Relaxed point defects in Bi4In2S9 (P-3c1)

Each is one defect in a periodic cell, named by the atoms that it adds and removes. Nearby atoms may have rearranged, and its site needn't be the most stable one. Unless it was free, the lattice is the bulk crystal's, which may come from another functional.

One interstitial In atom (Bi24In13S54, charge +1), relaxed in r2SCAN+rVV10:
91
Lattice="10.3439 5.9721 0 0 11.9442 0 0 0 18.5588" pbc="T T T"
In 10.342 5.972 0.003
Bi 3.495 9.962 0.315
Bi 10.301 10.005 0.33
Bi 6.853 15.873 0.324
S 1.182 1.779 1.58
S 4.4 3.897 1.574
S 8.192 6.111 1.582
S 1.163 6.181 1.594
S 4.751 7.846 1.567
S 7.871 9.855 1.562
S 0.935 10.008 1.588
S 4.597 12.135 1.578
S 8.194 13.83 1.579
In 3.445 5.985 2.833
In 6.889 11.943 2.75
In 10.335 5.991 3.282
Bi 6.846 8.003 3.485
Bi 3.49 13.939 3.486
Bi 10.306 13.89 3.477
S 2.48 4.266 4.638
S 5.43 5.97 4.618
S 5.917 10.25 4.633
S 8.854 11.919 4.599
S 5.902 13.638 4.644
S 2.429 7.667 4.66
S 9.144 7.619 4.93
S 2.011 12.131 4.899
S 9.507 16.095 4.918
Bi 0.006 3.946 5.854
Bi 3.427 9.947 5.858
Bi 6.917 15.923 5.86
In 3.449 5.968 6.457
In 6.903 11.941 6.496
In 10.343 17.913 6.742
S 4.792 4.125 7.69
S 1.165 5.732 7.684
S 4.378 8.043 7.681
S 8.257 10.106 7.714
S 4.63 11.681 7.717
S 7.809 14.019 7.721
S 0.948 2.118 7.79
S 8.016 5.727 7.787
S 1.379 10.059 7.794
Bi 6.881 7.995 8.865
Bi 3.498 13.924 8.862
Bi 10.331 13.894 8.867
Bi 0.014 4.022 9.686
Bi 6.847 3.995 9.692
Bi 3.464 9.922 9.69
S 2.535 3.898 10.835
S 5.716 6.237 10.84
S 2.088 7.811 10.841
S 8.967 7.858 10.762
S 2.327 12.189 10.768
S 9.395 15.801 10.765
S 5.969 9.874 10.872
S 9.179 12.188 10.869
S 5.552 13.793 10.863
In 0.001 0.003 11.82
In 3.442 5.976 12.056
In 6.896 11.951 12.091
Bi 3.428 1.99 12.695
Bi 6.92 7.974 12.698
Bi 10.336 13.972 12.7
S 0.84 1.819 13.644
S 1.193 10.298 13.634
S 8.337 5.795 13.666
S 4.444 4.279 13.908
S 4.427 7.671 13.92
S 7.919 10.252 13.889
S 4.913 11.941 13.931
S 7.861 13.654 13.911
S 1.487 5.996 13.953
Bi 0.035 4.031 15.08
Bi 6.853 3.976 15.07
Bi 3.5 9.914 15.073
In 0.01 11.927 15.279
In 6.897 11.932 15.717
In 3.456 5.975 15.797
S 2.149 4.093 16.976
S 5.745 5.781 16.974
S 9.409 7.905 16.97
S 2.477 8.06 16.994
S 5.592 10.071 16.985
S 9.18 11.738 16.958
S 2.146 11.807 16.974
S 5.943 14.021 16.976
S 9.164 16.141 16.975
Bi 3.479 2.046 18.227
Bi 0.048 7.92 18.222
Bi 6.852 7.947 18.239

One interstitial In atom (Bi24In13S54, charge +2, atomic moments summing to 0.7 μB), relaxed in r2SCAN+rVV10:
91
Lattice="10.3439 5.9721 0 0 11.9442 0 0 0 18.5588" pbc="T T T"
In 10.342 5.972 0
Bi 3.491 9.955 0.325
Bi 10.307 10.009 0.333
Bi 6.845 15.875 0.328
S 1.163 1.777 1.587
S 4.425 3.887 1.59
S 8.212 6.097 1.575
S 1.144 6.171 1.6
S 4.748 7.87 1.586
S 7.878 9.869 1.557
S 0.943 10.024 1.58
S 4.604 12.125 1.572
S 8.183 13.83 1.571
In 3.444 5.987 2.832
In 6.89 11.944 2.754
In 10.332 5.994 3.284
Bi 6.862 8.024 3.492
Bi 3.497 13.917 3.493
Bi 10.284 13.888 3.486
S 2.512 4.251 4.635
S 5.422 6.011 4.619
S 5.923 10.25 4.633
S 8.854 11.922 4.599
S 5.899 13.631 4.642
S 2.397 7.642 4.66
S 9.163 7.619 4.924
S 2 12.109 4.888
S 9.494 16.111 4.902
Bi 0.025 3.954 5.855
Bi 6.898 3.99 5.856
Bi 3.425 9.924 5.854
In 3.449 5.966 6.466
In 6.904 11.941 6.505
In 10.341 17.911 6.748
S 4.789 4.122 7.691
S 1.168 5.732 7.689
S 4.379 8.043 7.684
S 8.268 10.108 7.706
S 4.623 11.671 7.705
S 7.806 14.03 7.705
S 0.956 2.119 7.784
S 8.006 5.734 7.777
S 1.378 10.048 7.781
Bi 6.886 8.008 8.865
Bi 3.505 13.91 8.865
Bi 10.318 13.893 8.865
Bi 0.027 4.023 9.688
Bi 6.84 4.008 9.689
Bi 3.458 9.909 9.689
S 2.077 7.809 10.849
S 8.967 7.869 10.773
S 2.338 12.183 10.777
S 9.389 15.8 10.77
S 2.539 3.887 10.85
S 5.722 6.246 10.85
S 5.967 9.874 10.868
S 9.177 12.188 10.864
S 5.555 13.796 10.863
In 0.003 0.006 11.811
In 3.442 5.977 12.049
In 6.896 11.952 12.085
Bi 6.92 7.995 12.701
Bi 3.447 13.925 12.7
Bi 10.317 13.965 12.7
S 1.177 10.299 13.636
S 0.852 1.805 13.657
S 8.347 5.813 13.674
S 4.446 4.286 13.912
S 4.421 7.669 13.923
S 7.949 10.277 13.891
S 4.923 11.903 13.933
S 7.83 13.667 13.917
S 1.489 5.995 13.955
Bi 0.059 4.031 15.07
Bi 6.847 4 15.063
Bi 3.482 9.894 15.064
In 0.013 11.924 15.276
In 6.898 11.93 15.721
In 3.453 5.972 15.797
S 2.161 4.088 16.983
S 5.738 5.792 16.981
S 9.4 7.892 16.976
S 2.468 8.048 16.996
S 5.594 10.047 16.967
S 9.2 11.749 16.952
S 2.13 11.821 16.98
S 5.917 14.031 16.961
S 9.18 16.142 16.968
Bi 3.491 2.042 18.223
Bi 0.039 7.913 18.219
Bi 6.853 7.959 18.228

S in place of one Bi atom (Bi23In12S55, charge +1), loosely relaxed in r2SCAN+rVV10:
90
Lattice="10.3439 5.9721 0 0 11.9442 0 0 0 18.5588" pbc="T T T"
Bi 3.501 10.059 0.293
Bi 6.889 3.995 0.375
Bi 10.302 9.926 0.39
S 1.322 1.853 1.556
S 4.366 3.938 1.631
S 8.111 6.196 1.554
S 1.106 9.698 1.578
S 4.682 12.209 1.575
S 8.207 13.82 1.583
S 1.094 6.153 1.724
S 4.874 7.952 1.688
S 7.836 9.748 1.668
In 0.111 11.779 2.543
In 3.449 6.133 2.682
In 6.964 11.938 2.868
Bi 3.451 13.817 3.437
Bi 6.846 7.949 3.523
Bi 10.203 13.825 3.576
S 1.942 11.819 4.493
S 9.2 16.431 4.474
S 5.122 5.818 4.647
S 5.9 10.193 4.615
S 8.885 11.752 4.591
S 2.378 7.584 4.679
S 9.636 7.966 4.702
S 5.862 13.545 4.724
S 2.125 3.946 4.922
S 0.36 3.38 5.832
Bi 6.796 3.937 5.816
Bi 3.457 9.895 5.826
In 10.286 17.808 6.343
In 7.037 11.871 6.5
In 3.322 6.029 6.609
S 0.948 2.097 7.468
S 0.999 5.845 7.621
S 8.013 5.844 7.592
S 1.299 10.098 7.636
S 7.9 14.034 7.645
S 4.754 4.146 7.716
S 4.402 8.078 7.716
S 8.226 9.953 7.677
S 4.65 11.72 7.682
Bi 0.032 7.984 8.9
Bi 6.925 8.031 8.944
Bi 3.608 13.952 8.955
Bi 10.273 10.096 9.536
Bi 6.963 4.08 9.629
Bi 3.43 10.005 9.638
S 2.467 3.917 10.833
S 2.231 12.209 10.797
S 9.162 12.179 10.822
S 5.579 13.896 10.817
S 5.76 6.137 10.932
S 2.135 7.875 10.88
S 9.019 7.92 10.856
S 5.869 9.884 10.886
S 9.369 15.915 10.898
In 3.447 5.945 12.069
In 10.308 6.037 12.1
In 6.864 11.946 12.055
Bi 3.383 2.024 12.71
Bi 0.013 8.016 12.726
Bi 6.913 7.974 12.737
S 0.98 1.711 13.938
S 4.429 7.645 13.919
S 1.014 10.277 13.899
S 7.909 10.285 13.874
S 4.923 11.977 13.915
S 7.835 13.665 13.863
S 4.391 4.255 13.963
S 1.484 6.021 13.955
S 8.399 6.03 13.992
Bi 0.004 4.04 15.11
Bi 6.875 3.996 15.094
Bi 3.498 9.946 15.077
In 6.906 11.966 15.715
In 3.449 5.998 15.774
In 0.027 11.913 15.785
S 5.636 10.066 16.937
S 2.109 4.16 17.035
S 5.734 5.766 17.001
S 2.524 8.077 17.029
S 9.415 8.061 17.004
S 9.154 11.724 17
S 2.349 11.777 16.974
S 5.943 14.062 16.974
S 9.049 16.017 17.007
Bi 3.474 2.08 18.187
Bi 0.033 7.955 18.215
Bi 6.965 7.951 18.17

S in place of one In atom (Bi24In11S55, charge +1), loosely relaxed in r2SCAN+rVV10:
90
Lattice="10.3439 5.9721 0 0 11.9442 0 0 0 18.5588" pbc="T T T"
Bi 6.956 4.021 0.365
Bi 10.333 9.883 0.364
Bi 3.368 9.989 0.373
S 1.355 1.837 1.467
S 4.423 3.899 1.512
S 1.163 6.165 1.53
S 8.074 6.233 1.472
S 4.752 7.848 1.519
S 0.898 9.843 1.473
S 7.85 9.849 1.614
S 4.617 12.16 1.61
S 8.206 13.807 1.634
In 3.447 5.973 2.695
In 6.888 11.936 2.858
Bi 3.359 2.069 3.249
Bi 6.86 7.842 3.259
Bi 0.096 7.981 3.269
S 0.011 11.949 3.655
S 2.37 4.344 4.542
S 5.4 5.823 4.519
S 2.582 7.725 4.536
S 9.364 7.494 4.69
S 6.056 10.16 4.737
S 1.822 12.035 4.679
S 8.862 12.067 4.706
S 9.52 16.313 4.691
S 5.753 13.549 4.754
Bi 3.616 9.874 5.808
Bi 10.337 10.101 5.808
Bi 6.754 15.795 5.792
In 3.454 5.974 6.328
In 6.91 11.936 6.542
In 10.323 17.903 7.024
S 4.797 4.103 7.589
S 1.166 5.738 7.593
S 4.392 8.055 7.594
S 1.054 2.123 7.687
S 7.925 5.827 7.659
S 1.326 9.945 7.671
S 8.249 10.074 7.742
S 4.619 11.699 7.75
S 7.847 14.029 7.732
Bi 6.89 8.032 8.979
Bi 3.526 13.897 8.965
Bi 10.3 13.88 8.968
Bi 0.019 3.962 9.674
Bi 6.892 4.023 9.663
Bi 3.408 9.943 9.674
S 2.517 3.921 10.839
S 5.71 6.194 10.847
S 2.123 7.811 10.842
S 9.019 7.85 10.806
S 2.288 12.15 10.799
S 9.378 15.854 10.793
S 5.875 9.887 10.908
S 9.201 12.107 10.901
S 5.605 13.86 10.893
In 3.444 5.973 12.124
In 10.34 5.971 12.085
In 6.891 11.949 12.103
Bi 3.425 2.024 12.757
Bi 0.018 7.984 12.759
Bi 6.88 7.959 12.769
S 0.949 1.716 13.862
S 4.403 4.263 13.929
S 8.387 5.965 13.892
S 4.45 7.65 13.94
S 7.833 10.235 13.922
S 1.021 10.27 13.853
S 7.916 13.605 13.928
S 1.487 6.037 13.965
S 4.942 12.027 13.956
Bi 3.52 10.002 15.11
Bi 10.299 9.999 15.107
Bi 6.91 15.867 15.107
In 0.003 0.004 15.71
In 3.454 5.975 15.79
In 6.893 11.95 15.809
S 9.377 8.057 16.932
S 2.276 11.743 16.935
S 9.047 16.042 16.925
S 2.111 4.11 16.966
S 5.745 5.739 16.968
S 2.506 8.086 16.972
S 5.549 10.105 16.975
S 9.166 11.699 16.97
S 5.976 14.051 16.973
Bi 3.411 2.01 18.137
Bi 6.906 7.913 18.146
Bi 0.051 7.989 18.148

Bi in place of one S atom (Bi25In12S53, charge -1), loosely relaxed in r2SCAN+rVV10:
90
Lattice="10.3439 5.9721 0 0 11.9442 0 0 0 18.5588" pbc="T T T"
Bi 10.087 9.754 0.181
Bi 3.37 10.027 0.415
Bi 6.905 15.861 0.357
S 0.892 9.897 1.527
S 1.254 1.865 1.555
S 4.413 3.905 1.597
S 7.959 6.146 1.632
S 7.774 9.821 1.618
S 4.616 12.194 1.578
S 8.21 13.748 1.57
S 1.092 6.095 1.688
S 4.556 7.964 1.896
In 10.3 5.989 2.777
In 6.887 11.929 2.833
In 3.332 5.968 2.87
Bi 3.427 1.98 3.426
Bi 0.001 7.926 3.419
Bi 6.834 7.951 3.544
S 9.375 7.703 4.646
S 1.955 11.906 4.587
S 8.864 11.947 4.637
S 5.896 13.647 4.639
S 9.371 16.252 4.641
S 2.512 4.245 4.716
S 5.369 5.935 4.663
S 5.932 10.274 4.69
S 2.334 7.621 4.835
Bi 0.029 3.986 5.835
Bi 3.407 9.921 5.813
Bi 6.929 15.928 5.804
In 0.006 0.027 6.45
In 6.911 11.975 6.495
In 3.485 5.955 6.556
S 0.999 2.082 7.682
S 4.811 4.077 7.719
S 1.194 5.747 7.746
S 8.051 5.794 7.664
S 4.459 8.059 7.692
S 1.335 10.109 7.688
S 8.237 10.101 7.721
S 4.604 11.778 7.672
S 7.909 14.039 7.689
Bi 0.051 7.977 8.897
Bi 6.941 7.993 8.917
Bi 3.484 13.926 8.917
Bi 6.914 4.007 9.636
Bi 3.487 9.966 9.624
Bi 0.051 4.016 9.658
S 9.08 7.845 10.806
S 2.345 12.149 10.844
S 5.62 13.835 10.824
S 9.447 15.881 10.769
S 2.515 3.954 10.897
S 5.748 6.199 10.864
S 2.159 7.91 10.879
S 5.929 9.861 10.861
S 9.244 12.181 10.857
In 0.052 11.965 12.042
In 6.91 11.954 12.029
In 3.484 6.04 12.139
Bi 3.431 2.013 12.728
Bi 6.992 7.921 12.726
Bi 0 8.077 12.713
S 8.381 5.811 13.739
S 1.012 1.71 13.839
S 7.908 10.317 13.807
S 4.386 4.278 13.939
S 1.1 10.292 13.872
S 4.948 11.941 13.927
S 7.858 13.673 13.889
S 1.605 6.267 13.968
S 4.623 7.626 14.006
Bi 0.114 4.076 14.9
Bi 3.59 9.907 15.143
Bi 6.884 15.902 15.086
In 6.906 11.95 15.715
In 3.478 5.96 15.831
In 0.106 11.673 15.836
Bi 8.924 8.007 16.498
S 2.088 4.099 16.928
S 9.199 11.736 16.889
S 9.02 15.781 16.932
S 5.595 10.118 17.018
S 2.421 11.732 16.959
S 5.884 14.023 16.952
S 5.702 5.691 17.061
S 2.553 8.047 17.059
Bi 3.43 2.068 18.203
Bi 0.054 7.801 18.234
Bi 6.614 7.935 18.388

In in place of one S atom (Bi24In13S53, charge +1), loosely relaxed in r2SCAN+rVV10:
90
Lattice="10.3439 5.9721 0 0 11.9442 0 0 0 18.5588" pbc="T T T"
Bi 6.94 15.929 0.238
Bi 3.434 9.967 0.367
Bi 10.065 10.161 0.351
S 1.144 1.851 1.441
S 8.306 6.174 1.39
S 4.516 3.851 1.641
S 1.226 6.155 1.65
S 4.754 7.747 1.57
S 1.014 9.886 1.598
S 7.739 9.97 1.592
S 4.593 12.161 1.592
S 8.206 13.865 1.61
In 3.479 5.929 2.86
In 0.054 11.931 2.942
In 6.842 12.05 2.852
Bi 6.829 7.985 3.446
Bi 3.467 13.931 3.447
Bi 0.015 7.919 3.456
S 5.906 10.197 4.631
S 8.806 11.951 4.629
S 2.546 4.247 4.715
S 5.443 6.03 4.691
S 9.309 7.656 4.692
S 1.99 11.961 4.689
S 5.788 13.606 4.705
S 9.402 16.208 4.692
S 2.421 7.629 4.754
Bi 0.01 3.95 5.818
Bi 6.914 3.995 5.842
Bi 3.424 9.89 5.857
In 0.004 0.003 6.516
In 3.438 5.962 6.547
In 6.9 11.899 6.536
S 0.948 2.092 7.7
S 4.8 4.101 7.723
S 1.134 5.742 7.728
S 8.051 5.728 7.706
S 4.392 8.034 7.747
S 8.232 10.027 7.689
S 1.332 10.072 7.733
S 4.612 11.7 7.728
S 7.862 14.006 7.689
Bi 0.007 7.946 8.904
Bi 6.891 7.937 8.915
Bi 3.473 13.914 8.891
Bi 0 3.986 9.659
Bi 3.418 9.94 9.682
Bi 6.894 15.903 9.667
S 5.935 9.848 10.839
S 2.263 12.169 10.829
S 5.55 13.81 10.821
S 2.482 3.886 10.863
S 5.772 6.158 10.899
S 2.107 7.811 10.896
S 8.976 7.86 10.875
S 9.19 12.169 10.851
S 9.392 15.825 10.888
In 6.881 11.934 12.016
In 3.465 5.931 12.061
In 10.322 5.998 12.054
Bi 6.887 7.991 12.746
Bi 3.42 13.911 12.724
Bi 10.3 13.934 12.734
S 7.977 10.3 13.845
S 7.785 13.695 13.813
S 0.969 1.745 13.882
S 4.358 4.247 13.936
S 8.399 6.012 13.918
S 4.365 7.581 13.914
S 1.054 10.273 13.859
S 4.939 11.893 13.869
S 1.415 5.914 14.017
Bi 6.844 4.041 15.035
Bi 0.05 4.018 15.126
Bi 3.486 9.911 15.094
In 6.897 12.009 15.64
In 0.085 11.838 15.672
In 3.472 5.94 15.846
S 5.83 5.864 16.934
S 5.632 10.16 16.936
S 9.158 11.837 16.921
S 5.883 14.072 16.91
S 9.005 15.793 16.866
S 2.483 8.071 16.977
S 2.498 11.71 16.981
S 2.117 4.127 17.057
In 9.822 7.17 18.055
Bi 0.024 7.971 18.239
Bi 6.85 8.234 18.194
Bi 3.52 13.975 18.222

In in place of one S atom (Bi24In13S53, charge +3), loosely relaxed in r2SCAN+rVV10:
90
Lattice="10.3439 5.9721 0 0 11.9442 0 0 0 18.5588" pbc="T T T"
Bi 6.858 15.78 0.309
Bi 10.329 9.901 0.403
S 4.599 12.023 1.528
S 1.261 1.776 1.643
S 1.203 6.194 1.591
S 7.871 9.813 1.605
S 1.105 9.928 1.617
S 8.225 13.796 1.575
S 4.333 3.828 1.662
S 7.812 6.07 1.672
S 4.745 8.044 1.726
In 10.082 5.959 2.648
In 3.492 6.088 2.814
In 6.899 11.926 2.77
In 3.023 10.78 3.294
Bi 3.441 2.188 3.499
Bi 0.046 7.926 3.457
Bi 6.908 8.016 3.562
S 2.457 4.364 4.6
S 8.835 11.938 4.586
S 5.917 13.684 4.578
S 5.4 5.997 4.661
S 9.516 7.632 4.652
S 2.476 7.728 4.701
S 5.865 10.273 4.687
S 9.733 16.324 4.692
Bi 10.335 9.977 5.829
Bi 6.989 15.925 5.753
Bi 3.454 9.903 6.157
In 3.494 5.948 6.515
In 6.932 11.983 6.469
In 10.166 6.058 6.685
S 1.078 2.09 7.584
S 4.854 4.007 7.557
S 7.912 14.064 7.639
S 1.179 5.78 7.677
S 7.903 5.839 7.68
S 8.241 10.082 7.672
S 4.327 8.003 7.847
S 1.287 10.219 7.819
S 4.71 11.736 7.798
Bi 0.014 7.972 8.924
Bi 3.525 13.939 8.926
Bi 6.882 8.054 8.988
Bi 0.034 4.002 9.614
Bi 6.888 4.004 9.645
Bi 3.397 10.024 9.824
S 2.512 3.926 10.821
S 9.212 12.155 10.823
S 5.779 6.196 10.852
S 2.104 7.884 10.913
S 9.012 7.89 10.855
S 5.904 9.893 10.933
S 2.251 12.217 10.885
S 5.562 13.877 10.891
S 9.342 15.821 10.876
In 3.474 5.979 12.025
In 10.277 5.971 12.07
In 6.912 11.997 12.059
Bi 3.407 2.043 12.759
Bi 6.907 7.999 12.77
Bi 10.33 13.907 12.766
S 0.921 1.682 13.925
S 4.487 4.304 13.87
S 1.49 5.907 13.902
S 4.415 7.639 13.865
S 0.931 10.259 13.881
S 7.918 10.298 13.88
S 4.936 11.983 13.891
S 7.849 13.655 13.935
S 8.349 5.972 13.975
Bi 3.442 9.952 14.877
Bi 0.007 3.964 15.103
Bi 6.885 3.99 15.123
In 3.456 5.92 15.709
In 6.889 11.935 15.73
In 10.284 5.957 15.772
S 2.377 8.036 16.794
S 5.622 9.917 16.798
S 2.315 11.761 16.846
S 2.132 4.063 16.982
S 5.659 5.739 17.045
S 9.151 11.713 17.036
S 5.837 13.969 16.97
S 9.013 16.002 17.042
S 9.354 8.033 17.054
Bi 3.367 1.954 18.148
Bi 6.886 7.897 18.242
Bi 10.337 13.83 18.174
Bi 3.491 9.87 18.487

In in place of one S atom (Bi24In13S53, charge +5), loosely relaxed in r2SCAN+rVV10:
90
Lattice="10.3439 5.9721 0 0 11.9442 0 0 0 18.5588" pbc="T T T"
Bi 6.897 15.798 0.308
Bi 10.303 9.934 0.425
S 7.965 6.086 1.61
S 4.695 7.848 1.562
S 7.82 9.845 1.584
S 8.209 13.801 1.591
S 1.263 1.824 1.666
S 1.156 6.163 1.651
S 4.378 3.671 1.779
S 1.31 9.896 1.79
S 4.434 11.867 1.763
In 10.207 5.945 2.693
In 3.461 5.918 2.807
In 6.83 11.935 2.79
In 3.68 9.657 3.01
Bi 6.998 7.923 3.48
Bi 0.004 7.95 3.47
Bi 3.363 2.067 3.568
S 2.544 7.88 4.546
S 5.385 6.006 4.643
S 9.47 7.676 4.642
S 5.661 10.136 4.587
S 8.72 11.937 4.605
S 2.462 4.37 4.654
S 5.854 13.649 4.661
S 9.879 16.383 4.753
Bi 10.299 10.022 5.806
Bi 6.957 15.947 5.764
Bi 3.296 10.065 6.345
In 3.521 5.952 6.521
In 6.921 12.079 6.535
In 10.106 6.125 6.726
S 1.077 2.129 7.541
S 4.879 4.043 7.567
S 1.174 5.85 7.606
S 8.203 10.127 7.649
S 7.845 5.88 7.678
S 7.907 14.13 7.677
S 4.219 8.124 7.76
S 4.737 11.703 7.87
S 1.23 10.323 7.99
Bi 0.002 7.981 8.954
Bi 6.863 8.123 8.988
Bi 3.503 13.964 8.952
Bi 0.031 4.038 9.584
Bi 6.879 4.045 9.685
Bi 3.37 10.027 9.949
S 2.493 3.931 10.809
S 5.751 6.259 10.836
S 8.99 7.933 10.793
S 9.217 12.164 10.831
S 2.093 7.871 10.934
S 2.242 12.267 10.894
S 5.539 13.899 10.883
S 9.332 15.82 10.897
S 5.902 9.913 10.97
In 3.48 5.977 12.035
In 10.244 5.995 12.031
In 6.917 12.027 12.047
Bi 3.4 2.061 12.776
Bi 6.915 8.022 12.783
Bi 10.325 13.914 12.792
S 0.955 10.289 13.825
S 0.88 1.705 13.887
S 4.506 4.317 13.875
S 1.523 5.916 13.915
S 8.334 5.947 13.946
S 4.439 7.643 13.864
S 7.947 10.33 13.89
S 4.947 12.007 13.872
S 7.827 13.687 13.923
Bi 3.466 9.968 14.778
Bi 0.025 3.98 15.084
Bi 6.87 3.996 15.138
In 3.477 5.908 15.725
In 10.268 5.943 15.71
In 6.908 11.984 15.72
S 2.311 8.053 16.72
S 5.642 9.94 16.747
S 2.324 11.814 16.772
S 2.167 4.056 17.037
S 9.395 8.033 17.02
S 9.179 11.747 17.038
S 5.843 13.974 17.015
S 5.673 5.764 17.053
S 9.033 15.996 17.06
Bi 6.973 7.942 18.124
Bi 3.359 1.967 18.191
Bi 10.332 13.826 18.183
Bi 3.412 9.913 18.28

In in place of one S atom (Bi24In13S53, charge -1), loosely relaxed in r2SCAN+rVV10:
90
Lattice="10.3439 5.9721 0 0 11.9442 0 0 0 18.5588" pbc="T T T"
Bi 7.053 15.84 0.26
Bi 3.476 10.006 0.365
Bi 9.978 9.994 0.497
S 8.322 6.255 1.305
S 7.502 9.894 1.446
S 1.08 9.898 1.542
S 4.602 12.206 1.547
S 1.311 1.998 1.598
S 4.509 3.881 1.635
S 8.263 13.792 1.558
S 1.294 6.269 1.69
S 4.615 7.914 1.984
In 0.083 11.979 2.746
In 6.874 11.971 2.824
In 3.468 5.906 2.957
Bi 0.086 7.916 3.438
Bi 6.873 7.986 3.371
Bi 3.445 13.926 3.418
S 8.908 11.891 4.53
S 9.449 7.74 4.609
S 2.02 11.865 4.594
S 9.352 16.309 4.569
S 5.966 10.195 4.656
S 5.924 13.592 4.678
S 2.561 4.225 4.759
S 5.464 6.005 4.752
S 2.326 7.57 4.925
Bi 0.032 3.957 5.82
Bi 3.445 9.869 5.825
Bi 6.968 15.936 5.789
In 0.022 0.03 6.383
In 6.941 11.912 6.463
In 3.496 5.921 6.615
S 0.962 2.071 7.687
S 4.834 4.026 7.715
S 8.102 5.748 7.678
S 8.241 10.049 7.687
S 1.339 10.106 7.679
S 4.613 11.725 7.676
S 7.946 13.979 7.673
S 1.174 5.741 7.795
S 4.429 8.024 7.771
Bi 6.939 7.926 8.903
Bi 0.054 7.961 8.898
Bi 3.468 13.899 8.879
Bi 3.432 9.983 9.633
Bi 6.941 15.879 9.622
Bi 0.026 3.999 9.65
S 2.51 3.94 10.799
S 5.937 9.885 10.779
S 2.222 12.154 10.83
S 9.237 12.19 10.827
S 5.583 13.818 10.775
S 5.817 6.14 10.865
S 2.159 7.86 10.906
S 8.992 7.853 10.903
S 9.415 15.825 10.915
In 3.523 5.965 12.025
In 6.901 11.933 11.97
In 10.299 6.001 12.152
Bi 3.394 1.974 12.67
Bi -0.001 7.98 12.737
Bi 6.885 8.024 12.736
S 7.81 13.716 13.742
S 8.024 10.318 13.776
S 4.931 11.979 13.816
S 1.036 1.707 13.935
S 4.368 4.25 13.885
S 8.319 6.075 13.936
S 4.334 7.63 13.904
S 1.363 5.828 13.988
S 0.916 10.287 13.959
Bi 6.829 4.025 15.034
Bi 3.477 10.057 15.082
Bi 0.052 3.936 15.218
In 7.035 12.082 15.597
In 3.358 5.936 15.726
In 10.324 17.834 15.867
S 5.655 10.321 16.767
S 5.637 5.662 16.91
S 2.543 8.09 16.941
S 5.896 14.078 16.912
S 9.012 15.707 16.865
S 2.374 11.737 17.026
S 9.203 11.764 16.959
S 2.055 4.199 17.106
In 9.072 7.572 17.677
Bi 6.195 8.057 17.942
Bi 3.44 2.112 18.227
Bi 0.151 7.873 18.229

In in place of one S atom (Bi24In13S53, charge -3), loosely relaxed in r2SCAN+rVV10:
90
Lattice="10.3439 5.9721 0 0 11.9442 0 0 0 18.5588" pbc="T T T"
Bi 0.066 4.032 0.333
Bi 6.91 4.082 0.28
Bi 3.402 9.978 0.343
S 4.488 4.134 1.313
S 1.367 2.052 1.549
S 1.191 6.168 1.521
S 4.681 7.897 1.511
S 0.929 9.785 1.456
S 8.149 13.81 1.539
S 8.036 6.214 1.551
S 7.905 9.872 1.595
S 4.549 12.15 1.604
In 3.448 6.016 2.815
In 10.281 6.035 2.769
In 6.86 11.961 2.769
Bi 6.846 8.029 3.447
Bi 10.224 13.938 3.41
Bi 3.488 2.112 3.5
S 2.392 4.32 4.602
S 5.381 5.96 4.636
S 5.928 10.276 4.601
In 2.005 11.901 4.631
S 8.842 11.924 4.619
S 9.198 16.086 4.6
S 2.364 7.604 4.688
S 9.111 7.752 4.746
S 5.896 13.592 4.709
Bi 3.527 9.774 5.769
Bi 6.89 15.836 5.837
Bi 10.243 9.914 5.852
In 3.447 5.915 6.467
In 6.868 11.923 6.52
In 10.327 17.89 6.554
S 4.723 4.026 7.746
S 8.058 5.699 7.746
S 1.153 5.764 7.721
S 1.388 9.864 7.718
S 8.183 10.069 7.736
S 4.537 11.71 7.665
S 7.899 13.989 7.687
S 0.931 2.166 7.836
S 4.426 7.722 8.056
Bi 0.083 7.905 8.944
Bi 3.436 13.895 8.926
Bi 6.908 7.852 8.979
Bi 3.449 9.854 9.572
Bi 6.913 15.847 9.639
Bi 0.038 3.997 9.667
S 2.51 3.91 10.867
S 2.121 7.831 10.923
S 9.081 7.871 10.922
S 5.937 9.828 10.884
S 2.322 12.09 10.893
S 9.144 12.162 10.94
S 5.572 13.773 10.853
S 9.396 15.856 10.87
S 5.864 6.074 10.983
In 3.495 5.968 12.081
In 0.036 11.944 12.066
In 6.878 11.902 12.08
Bi 3.428 1.987 12.723
Bi 10.313 13.932 12.736
Bi 6.937 7.98 12.762
S 0.991 1.713 13.906
S 4.446 4.273 13.908
S 1.505 5.987 13.925
S 8.446 5.995 13.926
S 4.428 7.685 13.895
S 1.027 10.261 13.894
S 7.847 10.254 13.943
S 4.931 11.981 13.942
S 7.838 13.635 13.896
Bi 3.456 9.999 15.097
Bi 10.333 9.99 15.113
Bi 6.955 15.944 15.065
In 3.493 5.984 15.739
In 0.049 11.96 15.754
In 6.883 11.991 15.781
S 2.149 4.123 16.917
S 5.841 5.87 16.852
S 2.496 8.068 16.933
S 9.154 11.75 16.903
S 2.33 11.82 16.93
S 5.929 14.091 16.935
S 9.111 16.027 16.882
S 9.388 8.053 16.96
S 5.589 10.109 16.982
Bi 0.067 7.968 18.171
Bi 6.926 8.04 18.214
Bi 3.477 2.088 18.267
